Relaxed surfaces of BaPbTeO6 (P312)

Miller indices refer to the conventional cell with roughly a = 5.4 Å, c = 5.8 Å. A slab's termination, or an adsorbate's site, needn't be the most stable one. Unless it was free, the lattice is the bulk crystal's, which may come from another functional.

A (0001) slab (6 Ba, 36 O, 6 Pb and 6 Te atoms), relaxed in r2SCAN+rVV10:
54
Lattice="5.4846 0 0 0 9.4996 0 0 0 32.8135" pbc="T T F"
Ba 0.123 9.251 8.391
O 1.956 2.797 9.51
O 2.212 0.122 9.608
O 4.459 1.609 9.608
O 4.801 4.924 9.628
O 1.389 6.773 9.57
O 4.403 7.614 9.707
Pb 0.14 3.223 10.588
Te 2.848 1.596 10.717
Te 5.421 6.33 10.772
Pb 2.654 7.872 10.919
O 1.274 1.813 11.835
O 3.831 2.839 11.81
O 0.768 4.946 11.822
O 3.403 0.147 11.902
O 3.868 6.402 11.941
O 0.77 7.685 11.938
Ba 0.013 0.19 13.585
Ba 2.759 4.573 13.577
O 2.079 0.127 15.272
O 4.201 1.816 15.272
O 1.678 2.8 15.269
O 4.826 4.933 15.29
O 1.673 6.411 15.275
O 4.717 7.693 15.287
Pb 2.835 7.92 16.343
Te 2.654 1.587 16.429
Te 0.088 6.337 16.385
Pb 5.392 3.171 16.47
O 3.401 0.183 17.524
O 1.069 1.661 17.539
O 3.51 2.944 17.527
O 0.663 4.876 17.541
O 4.026 6.566 17.542
O 1.064 7.549 17.545
Ba 2.729 4.939 19.229
Ba 5.468 9.323 19.236
O 4.359 1.653 20.872
O 1.972 2.935 20.876
O 4.824 4.897 20.911
O 1.974 0.196 20.991
O 1.469 6.563 20.978
O 4.396 7.589 21.003
Pb 0.088 3.122 21.895
Te 2.806 1.58 22.042
Te 5.379 6.346 22.096
Pb 2.602 7.973 22.226
O 3.824 2.865 23.106
O 3.426 0.175 23.186
O 1.354 2.023 23.244
O 0.53 4.872 23.206
O 3.767 6.358 23.205
O 0.786 7.547 23.303
Ba 2.619 4.502 24.423

A (2-1-12) slab (6 Ba, 36 O, 6 Pb and 6 Te atoms), relaxed in r2SCAN+rVV10:
54
Lattice="7.8894 0 0 0 9.4996 0 0 0 28.1771" pbc="T T F"
O 0.032 9.368 8.096
O 1.938 7.47 8.837
O 2.194 2.227 9.032
Pb 0.3 1.663 9.301
Ba 3.843 0.188 9.359
O 6.28 7.761 9.41
Te 0.31 8.032 9.447
O 6.073 1.779 9.697
O 5.538 4.545 9.844
O 0.689 9.421 10.664
O 0.036 3.252 10.796
O 0.281 6.607 10.765
Ba 2.292 4.667 10.85
Pb 6.027 6.293 11.019
Te 6.033 3.161 11.101
O 4.152 2.781 11.38
O 3.959 6.672 11.598
O 3.915 9.347 11.882
O 6.198 4.607 12.362
O 6.304 1.92 12.585
O 6.096 7.701 12.705
Te 4.22 7.88 13.109
Pb 4.246 1.543 13.185
Ba 0.161 9.473 13.267
O 2.312 7.82 13.474
O 2.147 1.783 13.695
O 1.895 4.533 13.762
O 4.615 9.283 14.415
O 4.364 6.533 14.482
O 4.199 3.071 14.703
Ba 6.35 4.723 14.91
Pb 2.265 6.293 14.992
Te 2.291 3.13 15.068
O 0.415 2.951 15.472
O 0.206 6.67 15.592
O 0.313 9.357 15.815
O 2.596 4.597 16.296
O 2.551 1.922 16.579
O 2.359 7.53 16.797
Te 0.477 7.911 17.077
Pb 0.483 1.544 17.158
Ba 4.219 9.417 17.327
O 6.23 1.857 17.412
O 6.475 8.002 17.381
O 5.822 4.672 17.513
O 0.972 9.295 18.333
O 0.437 6.529 18.481
Te 6.201 3.282 18.731
O 0.23 3.012 18.768
Ba 2.668 4.938 18.818
Pb 6.21 6.413 18.876
O 4.317 6.977 19.145
O 4.572 2.72 19.341
O 6.479 4.618 20.081

A (0001) slab (8 Ba, 48 O, 8 Pb and 8 Te atoms), relaxed in r2SCAN+rVV10 with the first 22 atoms held:
72
Lattice="5.4846 0 0 0 9.4996 0 0 0 38.4846" pbc="T T F"
Te 2.742 1.583 16.407
Pb 0 3.167 16.407
Te 0 6.333 16.407
Pb 2.742 7.916 16.407
O 3.404 0.15 17.536
O 1.17 1.727 17.536
O 3.652 2.873 17.536
O 0.662 4.9 17.536
O 3.913 6.477 17.536
O 0.91 7.623 17.536
Ba 0 0 19.242
Ba 2.742 4.75 19.242
O 2.081 0.15 20.949
O 4.314 1.727 20.949
O 1.832 2.873 20.949
O 4.823 4.9 20.949
O 1.572 6.477 20.949
O 4.574 7.623 20.949
Te 2.742 1.583 22.078
Pb 0 3.167 22.078
Te 0 6.333 22.078
Pb 2.742 7.916 22.078
Ba 0.072 0.023 8.347
O 1.665 2.637 9.402
O 2.204 0.044 9.541
O 4.257 1.723 9.536
O 4.795 5.006 9.629
O 1.576 6.586 9.627
O 4.645 7.733 9.749
Pb 5.444 3.231 10.601
Te 2.676 1.59 10.669
Te 0.063 6.332 10.784
Pb 2.779 7.868 10.838
O 1.071 1.696 11.75
O 3.559 2.94 11.713
O 3.362 0.209 11.852
O 0.715 4.851 11.851
O 3.999 6.496 11.956
O 0.976 7.578 11.988
Ba 5.476 0.012 13.57
Ba 2.75 4.738 13.569
O 2.081 0.151 15.276
O 4.311 1.734 15.273
O 1.829 2.867 15.274
O 4.823 4.899 15.279
O 1.576 6.47 15.284
O 4.578 7.629 15.282
O 3.404 0.15 23.205
O 1.166 1.72 23.201
O 3.649 2.879 23.203
O 0.661 4.9 23.209
O 3.916 6.483 23.212
O 0.914 7.617 23.21
Ba 2.751 4.762 24.915
Ba 5.477 9.488 24.916
O 4.228 1.747 26.528
O 1.767 2.828 26.497
O 2.027 0.102 26.633
O 4.865 4.959 26.633
O 1.672 6.446 26.735
O 4.668 7.69 26.772
Pb 5.447 3.118 27.647
Te 2.68 1.582 27.701
Te 0.066 6.34 27.816
Pb 2.783 7.981 27.884
O 3.582 2.983 28.736
O 3.432 0.256 28.855
O 1.166 1.836 28.858
O 0.538 4.794 28.944
O 3.97 6.472 28.948
O 1.077 7.387 29.082
Ba 2.67 4.773 30.138
